Relaxed structures from a DFT study of the reaction In (adatom) + Ga (top layer) → In (top layer) + Ga (adatom) (incorporation of an adatom) on clean GaN(10-10)

They can include metastable forms and reference structures, such as a clean host or a free molecule. Learned potentials proposed many of the starting structures, and made any amorphous part.

A slab (Ga48H16InN48, net moment 1 μB), relaxed in r2SCAN+rVV10 with the first 48 atoms held:
113
Lattice="12.7076 0 0 0 10.3482 0 0 0 22.5" pbc="T T F"
H 0 4.658 6
H 3.177 4.658 6
H 6.354 4.658 6
H 9.531 4.658 6
H 0 9.832 6
H 3.177 9.832 6
H 6.354 9.832 6
H 9.531 9.832 6
H 0 2.281 6.529
H 3.177 2.281 6.529
H 6.354 2.281 6.529
H 9.531 2.281 6.529
H 0 7.455 6.529
H 3.177 7.455 6.529
H 6.354 7.455 6.529
H 9.531 7.455 6.529
Ga 0 0 7.483
Ga 3.177 0 7.483
Ga 6.354 0 7.483
Ga 9.531 0 7.483
N 0 1.949 7.483
N 3.177 1.949 7.483
N 6.354 1.949 7.483
N 9.531 1.949 7.483
Ga 0 5.174 7.483
Ga 3.177 5.174 7.483
Ga 6.354 5.174 7.483
Ga 9.531 5.174 7.483
N 0 7.123 7.483
N 3.177 7.123 7.483
N 6.354 7.123 7.483
N 9.531 7.123 7.483
Ga 1.589 2.587 8.4
Ga 4.765 2.587 8.4
Ga 7.942 2.587 8.4
Ga 11.119 2.587 8.4
N 1.589 4.536 8.4
N 4.765 4.536 8.4
N 7.942 4.536 8.4
N 11.119 4.536 8.4
Ga 1.589 7.761 8.4
Ga 4.765 7.761 8.4
Ga 7.942 7.761 8.4
Ga 11.119 7.761 8.4
N 1.589 9.71 8.4
N 4.765 9.71 8.4
N 7.942 9.71 8.4
N 11.119 9.71 8.4
N 1.589 1.923 10.222
N 4.776 1.928 10.223
N 7.943 1.924 10.217
N 11.11 1.928 10.223
Ga 1.588 5.13 10.246
Ga 4.766 5.127 10.246
Ga 7.942 5.127 10.245
Ga 11.118 5.127 10.246
N 1.588 7.099 10.222
N 4.763 7.096 10.219
N 7.942 7.096 10.218
N 11.122 7.096 10.219
Ga 4.763 10.317 10.242
Ga 7.942 10.318 10.234
Ga 11.121 10.317 10.242
Ga 1.588 10.309 10.25
Ga 3.183 2.584 11.107
Ga 6.376 2.593 11.139
Ga 9.51 2.593 11.139
Ga 12.702 2.584 11.108
Ga 6.352 7.747 11.098
Ga 9.533 7.747 11.098
Ga 0 7.761 11.106
Ga 3.177 7.761 11.106
N 0.001 4.521 11.162
N 3.176 4.521 11.162
N 6.354 4.528 11.158
N 9.53 4.528 11.158
N 3.182 9.697 11.172
N 6.362 9.686 11.157
N 9.523 9.686 11.157
N 12.703 9.697 11.172
N 0.003 1.904 13.001
N 3.174 1.903 13.002
N 6.364 1.912 12.991
N 9.521 1.912 12.991
N 3.179 7.08 12.997
N 6.352 7.075 12.994
N 9.532 7.075 12.994
N 12.705 7.08 12.997
Ga 6.329 10.332 13.026
Ga 9.556 10.332 13.027
Ga 3.181 5.128 13.085
Ga 6.375 5.1 13.088
Ga 9.51 5.101 13.088
Ga 12.703 5.128 13.085
Ga -0.001 10.31 13.1
Ga 3.178 10.309 13.099
Ga 1.588 2.73 13.634
Ga 4.777 2.72 13.625
Ga 11.108 2.72 13.626
Ga 1.588 7.894 13.636
Ga 4.766 7.897 13.632
Ga 7.942 7.86 13.621
Ga 11.118 7.897 13.633
N 1.588 4.521 13.888
N 4.767 4.512 13.884
N 7.943 4.501 13.89
N 11.117 4.513 13.884
N 1.589 9.684 13.901
N 4.783 9.692 13.906
N 7.942 9.684 13.909
N 11.102 9.691 13.907
Ga 7.943 2.645 13.983
In 7.94 0.462 15.921

A slab (Ga48H16InN48, net moment 1 μB), relaxed in r2SCAN+rVV10 with the first 48 atoms held:
113
Lattice="12.7076 0 0 0 10.3482 0 0 0 22.5" pbc="T T F"
H 0 4.658 6
H 3.177 4.658 6
H 6.354 4.658 6
H 9.531 4.658 6
H 0 9.832 6
H 3.177 9.832 6
H 6.354 9.832 6
H 9.531 9.832 6
H 0 2.281 6.529
H 3.177 2.281 6.529
H 6.354 2.281 6.529
H 9.531 2.281 6.529
H 0 7.455 6.529
H 3.177 7.455 6.529
H 6.354 7.455 6.529
H 9.531 7.455 6.529
Ga 0 0 7.483
Ga 3.177 0 7.483
Ga 6.354 0 7.483
Ga 9.531 0 7.483
N 0 1.949 7.483
N 3.177 1.949 7.483
N 6.354 1.949 7.483
N 9.531 1.949 7.483
Ga 0 5.174 7.483
Ga 3.177 5.174 7.483
Ga 6.354 5.174 7.483
Ga 9.531 5.174 7.483
N 0 7.123 7.483
N 3.177 7.123 7.483
N 6.354 7.123 7.483
N 9.531 7.123 7.483
Ga 1.589 2.587 8.4
Ga 4.765 2.587 8.4
Ga 7.942 2.587 8.4
Ga 11.119 2.587 8.4
N 1.589 4.536 8.4
N 4.765 4.536 8.4
N 7.942 4.536 8.4
N 11.119 4.536 8.4
Ga 1.589 7.761 8.4
Ga 4.765 7.761 8.4
Ga 7.942 7.761 8.4
Ga 11.119 7.761 8.4
N 1.589 9.71 8.4
N 4.765 9.71 8.4
N 7.942 9.71 8.4
N 11.119 9.71 8.4
N 1.598 1.928 10.223
N 4.765 1.924 10.217
N 7.933 1.928 10.223
N 11.119 1.923 10.221
Ga 1.589 5.127 10.246
Ga 4.765 5.128 10.245
Ga 7.942 5.127 10.246
Ga 11.12 5.13 10.246
N 1.586 7.096 10.219
N 4.765 7.096 10.218
N 7.945 7.096 10.219
N 11.119 7.099 10.222
Ga 1.586 10.317 10.242
Ga 4.765 10.318 10.234
Ga 7.944 10.317 10.242
Ga 11.119 10.308 10.25
Ga 0.005 2.584 11.108
Ga 3.199 2.593 11.139
Ga 6.332 2.593 11.14
Ga 9.526 2.584 11.108
Ga 3.175 7.748 11.098
Ga 6.355 7.748 11.098
Ga 0 7.762 11.107
Ga 9.53 7.761 11.107
N -0.001 4.521 11.162
N 3.177 4.528 11.158
N 6.354 4.528 11.158
N 9.532 4.521 11.162
N 0.005 9.698 11.172
N 3.184 9.686 11.157
N 6.346 9.686 11.157
N 9.526 9.698 11.172
N 3.187 1.913 12.99
N 6.343 1.913 12.991
N 9.533 1.904 13.001
N 12.705 1.904 13.001
N 0.003 7.08 12.998
N 3.176 7.076 12.994
N 6.355 7.075 12.994
N 9.528 7.08 12.998
Ga 3.152 10.332 13.026
Ga 6.379 10.332 13.026
Ga 0.005 5.129 13.086
Ga 3.197 5.101 13.088
Ga 6.333 5.101 13.088
Ga 9.526 5.129 13.085
Ga 0.001 10.31 13.1
Ga 9.53 10.31 13.099
Ga 1.6 2.721 13.626
Ga 7.931 2.72 13.626
Ga 11.119 2.73 13.636
Ga 1.59 7.898 13.634
Ga 4.765 7.861 13.622
Ga 7.941 7.897 13.633
Ga 11.119 7.895 13.636
N 1.59 4.513 13.884
N 4.765 4.501 13.889
N 7.94 4.513 13.884
N 11.119 4.522 13.889
N 1.606 9.692 13.907
N 4.765 9.685 13.91
N 7.925 9.692 13.906
N 11.119 9.685 13.901
Ga 4.765 2.645 13.981
In 4.767 0.465 15.919

A slab (Ga48H16InN48, net moment 1 μB), relaxed in r2SCAN+rVV10 with the first 48 atoms held:
113
Lattice="12.7076 0 0 0 10.3482 0 0 0 22.5" pbc="T T F"
H 0 4.658 6
H 3.177 4.658 6
H 6.354 4.658 6
H 9.531 4.658 6
H 0 9.832 6
H 3.177 9.832 6
H 6.354 9.832 6
H 9.531 9.832 6
H 0 2.281 6.529
H 3.177 2.281 6.529
H 6.354 2.281 6.529
H 9.531 2.281 6.529
H 0 7.455 6.529
H 3.177 7.455 6.529
H 6.354 7.455 6.529
H 9.531 7.455 6.529
Ga 0 0 7.483
Ga 3.177 0 7.483
Ga 6.354 0 7.483
Ga 9.531 0 7.483
N 0 1.949 7.483
N 3.177 1.949 7.483
N 6.354 1.949 7.483
N 9.531 1.949 7.483
Ga 0 5.174 7.483
Ga 3.177 5.174 7.483
Ga 6.354 5.174 7.483
Ga 9.531 5.174 7.483
N 0 7.123 7.483
N 3.177 7.123 7.483
N 6.354 7.123 7.483
N 9.531 7.123 7.483
Ga 1.589 2.587 8.4
Ga 4.765 2.587 8.4
Ga 7.942 2.587 8.4
Ga 11.119 2.587 8.4
N 1.589 4.536 8.4
N 4.765 4.536 8.4
N 7.942 4.536 8.4
N 11.119 4.536 8.4
Ga 1.589 7.761 8.4
Ga 4.765 7.761 8.4
Ga 7.942 7.761 8.4
Ga 11.119 7.761 8.4
N 1.589 9.71 8.4
N 4.765 9.71 8.4
N 7.942 9.71 8.4
N 11.119 9.71 8.4
N 1.599 1.931 10.222
N 4.765 1.927 10.22
N 7.932 1.931 10.222
N 11.119 1.921 10.217
Ga 1.592 5.123 10.248
Ga 4.765 5.126 10.246
Ga 7.939 5.123 10.248
Ga 11.119 5.13 10.246
N 1.584 7.093 10.216
N 4.765 7.095 10.216
N 7.946 7.093 10.216
N 11.119 7.098 10.221
Ga 1.585 10.321 10.241
Ga 4.765 10.324 10.232
Ga 7.945 10.321 10.241
Ga 11.119 10.307 10.251
Ga 0.003 2.581 11.104
Ga 9.528 2.581 11.104
Ga 0 7.761 11.104
Ga 3.173 7.751 11.089
Ga 6.358 7.751 11.089
Ga 9.531 7.761 11.104
Ga 3.201 2.587 11.156
Ga 6.33 2.587 11.156
N -0.001 4.519 11.162
N 3.182 4.526 11.168
N 6.349 4.526 11.168
N 9.532 4.519 11.162
N 0.006 9.697 11.173
N 3.187 9.687 11.156
N 6.344 9.687 11.156
N 9.525 9.697 11.173
N 3.14 1.896 12.986
N 6.39 1.896 12.986
N 9.551 1.901 12.995
N 12.688 1.901 12.995
N -0.001 7.079 12.993
N 3.158 7.092 12.974
N 6.374 7.092 12.974
N 9.532 7.079 12.993
Ga 3.131 10.33 13.018
Ga 6.4 10.33 13.017
Ga 0.003 5.13 13.084
Ga 3.189 5.118 13.086
Ga 6.342 5.118 13.086
Ga 9.528 5.13 13.084
Ga 9.534 10.31 13.103
Ga 12.704 10.31 13.103
Ga 1.576 2.717 13.615
Ga 7.955 2.717 13.615
Ga 11.119 2.737 13.637
Ga 4.766 7.802 13.629
Ga 1.579 7.9 13.632
Ga 7.952 7.9 13.632
Ga 11.119 7.892 13.636
N 1.588 4.51 13.883
N 7.942 4.51 13.883
N 11.119 4.527 13.894
N 1.599 9.69 13.918
N 4.765 9.655 13.924
N 7.931 9.69 13.918
N 11.119 9.68 13.906
N 4.765 4.709 13.99
In 4.765 2.657 14.324
Ga 4.771 0.176 15.711

A slab (Ga48H16InN48, net moment 1 μB), relaxed in r2SCAN+rVV10 with the first 48 atoms held:
113
Lattice="12.7076 0 0 0 10.3482 0 0 0 22.5" pbc="T T F"
H 0 4.658 6
H 3.177 4.658 6
H 6.354 4.658 6
H 9.531 4.658 6
H 0 9.832 6
H 3.177 9.832 6
H 6.354 9.832 6
H 9.531 9.832 6
H 0 2.281 6.529
H 3.177 2.281 6.529
H 6.354 2.281 6.529
H 9.531 2.281 6.529
H 0 7.455 6.529
H 3.177 7.455 6.529
H 6.354 7.455 6.529
H 9.531 7.455 6.529
Ga 0 0 7.483
Ga 3.177 0 7.483
Ga 6.354 0 7.483
Ga 9.531 0 7.483
N 0 1.949 7.483
N 3.177 1.949 7.483
N 6.354 1.949 7.483
N 9.531 1.949 7.483
Ga 0 5.174 7.483
Ga 3.177 5.174 7.483
Ga 6.354 5.174 7.483
Ga 9.531 5.174 7.483
N 0 7.123 7.483
N 3.177 7.123 7.483
N 6.354 7.123 7.483
N 9.531 7.123 7.483
Ga 1.589 2.587 8.4
Ga 4.765 2.587 8.4
Ga 7.942 2.587 8.4
Ga 11.119 2.587 8.4
N 1.589 4.536 8.4
N 4.765 4.536 8.4
N 7.942 4.536 8.4
N 11.119 4.536 8.4
Ga 1.589 7.761 8.4
Ga 4.765 7.761 8.4
Ga 7.942 7.761 8.4
Ga 11.119 7.761 8.4
N 1.589 9.71 8.4
N 4.765 9.71 8.4
N 7.942 9.71 8.4
N 11.119 9.71 8.4
N 1.597 1.933 10.221
N 4.766 1.925 10.219
N 7.934 1.933 10.221
N 11.119 1.924 10.219
Ga 1.589 5.126 10.247
Ga 4.766 5.135 10.237
Ga 7.942 5.126 10.247
Ga 11.119 5.131 10.25
N 1.587 7.092 10.219
N 4.765 7.096 10.218
N 7.943 7.091 10.219
N 11.119 7.096 10.221
Ga 1.586 10.319 10.241
Ga 4.766 10.313 10.241
Ga 7.945 10.319 10.241
Ga 11.119 10.308 10.246
Ga 0.003 2.581 11.105
Ga 9.528 2.581 11.105
Ga 0 7.762 11.105
Ga 3.174 7.765 11.096
Ga 6.357 7.765 11.096
Ga 9.53 7.762 11.105
N 3.174 9.694 11.147
N 6.357 9.693 11.147
Ga 3.2 2.574 11.15
Ga 6.331 2.574 11.15
N 0.003 4.52 11.171
N 3.19 4.52 11.17
N 6.341 4.52 11.17
N 9.528 4.52 11.171
N 0.001 9.697 11.164
N 9.53 9.697 11.164
N 3.127 1.896 12.981
N 6.404 1.896 12.981
N 9.548 1.905 12.997
N 12.691 1.905 12.997
Ga 3.164 5.134 13.041
Ga 6.367 5.134 13.042
N 3.176 7.088 12.987
N 6.354 7.087 12.987
N 9.532 7.075 12.994
N 12.706 7.075 12.994
Ga 0.002 5.132 13.095
Ga 9.529 5.132 13.095
Ga 3.149 10.314 13.055
Ga 6.382 10.314 13.055
Ga 9.533 10.307 13.091
Ga 12.705 10.307 13.091
Ga 1.573 2.719 13.624
Ga 7.958 2.719 13.625
Ga 11.12 2.732 13.639
Ga 1.584 7.898 13.632
Ga 4.765 7.926 13.617
Ga 7.947 7.897 13.632
Ga 11.119 7.896 13.635
N 1.602 4.518 13.904
N 7.929 4.517 13.904
N 11.119 4.522 13.904
N 1.584 9.683 13.896
N 4.765 9.723 13.855
N 7.947 9.683 13.896
N 11.119 9.685 13.894
N 4.765 4.658 13.985
In 4.767 2.441 14.301
Ga 4.757 4.99 15.887
